Relaxed crystal structures

Pd3Se4 (Fd-3m), relaxed in r2SCAN:
{"group": "Fd-3m", "origin": 2, "cell": {"a": 10.547}, "sites": [["Pd", "8a", 0.125, 0.125, 0.125], ["Pd", "16d", 0.5, 0.5, 0.5], ["Se", "32e", 0.2602, 0.2602, 0.2602]]}

La8Pd9Se12 (I-42d), relaxed in r2SCAN:
{"group": "I-42d", "cell": {"a": 9.621, "c": 29.034}, "sites": [["La", "8c", 0, 0, 0.3308], ["La", "8d", 0.8765, 0.25, 0.125], ["La", "16e", 0.8648, 0.2543, 0.4599], ["Pd", "4b", 0, 0, 0.5], ["Pd", "8c", 0, 0, 0.1676], ["Pd", "8d", 0.3801, 0.25, 0.125], ["Pd", "16e", 0.3844, 0.252, 0.4562], ["Se", "16e", 0.0813, 0.8271, 0.8986], ["Se", "16e", 0.0809, 0.8278, 0.2346], ["Se", "16e", 0.0807, 0.8279, 0.5672]]}

MgPdSe (F-43m), relaxed in r2SCAN:
{"group": "F-43m", "cell": {"a": 6.114}, "sites": [["Mg", "4b", 0.5, 0.5, 0.5], ["Pd", "4c", 0.25, 0.25, 0.25], ["Se", "4a", 0, 0, 0]]}

BaPdSe2 (Cmcm), relaxed in r2SCAN:
{"group": "Cmcm", "cell": {"a": 7.138, "b": 11.118, "c": 5.799}, "sites": [["Ba", "4c", 0, 0.3508, 0.25], ["Pd", "4a", 0, 0, 0], ["Se", "8g", 0.2384, 0.0987, 0.25]]}

BaPdSe2 (Cmcm), relaxed in r2SCANh:
{"group": "Cmcm", "cell": {"a": 7.134, "b": 11.103, "c": 5.803}, "sites": [["Ba", "4c", 0, 0.3509, 0.25], ["Pd", "4a", 0, 0, 0], ["Se", "8g", 0.2375, 0.0981, 0.25]]}

PdThSe2 (P21/c), relaxed in r2SCAN:
{"group": "P2_1/c", "cell": {"a": 6.56, "b": 7.58, "c": 7.31, "beta": 95.44}, "sites": [["Th", "4e", 0.2887, 0.0497, 0.2048], ["Pd", "4e", 0.0196, 0.6826, 0.0263], ["Se", "4e", 0.1342, 0.414, 0.2904], ["Se", "4e", 0.5806, 0.2754, 0]]}

LaPdSe (P63/mmc), relaxed in PBEsol:
{"group": "P6_3/mmc", "cell": {"a": 4.36, "c": 15.878}, "sites": [["La", "2a", 0, 0, 0], ["La", "2b", 0, 0, 0.25], ["Pd", "4f", "1/3", "2/3", 0.1459], ["Se", "4f", "2/3", "1/3", 0.1148]]}

Rb2Pd3Se4 (Fmmm), relaxed in r2SCAN:
{"group": "Fmmm", "cell": {"a": 6.468, "b": 11.033, "c": 13.85}, "sites": [["Rb", "8i", 0, 0, 0.3491], ["Pd", "4a", 0, 0, 0], ["Pd", "8e", 0.25, 0.25, 0], ["Se", "16m", 0, 0.1675, 0.1182]]}

Pd2Sc2Se3 (R-3m), relaxed in r2SCAN:
{"group": "R-3m", "cell": {"a": 4.056, "c": 29.034}, "sites": [["Sc", "6c", 0, 0, 0.3936], ["Pd", "6c", 0, 0, 0.1363], ["Se", "3a", 0, 0, 0], ["Se", "6c", 0, 0, 0.2312]]}

Cs2Pd3Se4 (Fmmm), relaxed in r2SCAN:
{"group": "Fmmm", "cell": {"a": 6.553, "b": 11.165, "c": 14.54}, "sites": [["Cs", "8i", 0, 0, 0.3454], ["Pd", "4a", 0, 0, 0], ["Pd", "8e", 0.25, 0.25, 0], ["Se", "16m", 0, 0.1677, 0.111]]}

Fr2Pd3Se4 (Fmmm), relaxed in r2SCAN:
{"group": "Fmmm", "cell": {"a": 6.59, "b": 11.233, "c": 14.861}, "sites": [["Fr", "8i", 0, 0, 0.3444], ["Pd", "4a", 0, 0, 0], ["Pd", "8e", 0.25, 0.25, 0], ["Se", "16m", 0, 0.1677, 0.108]]}
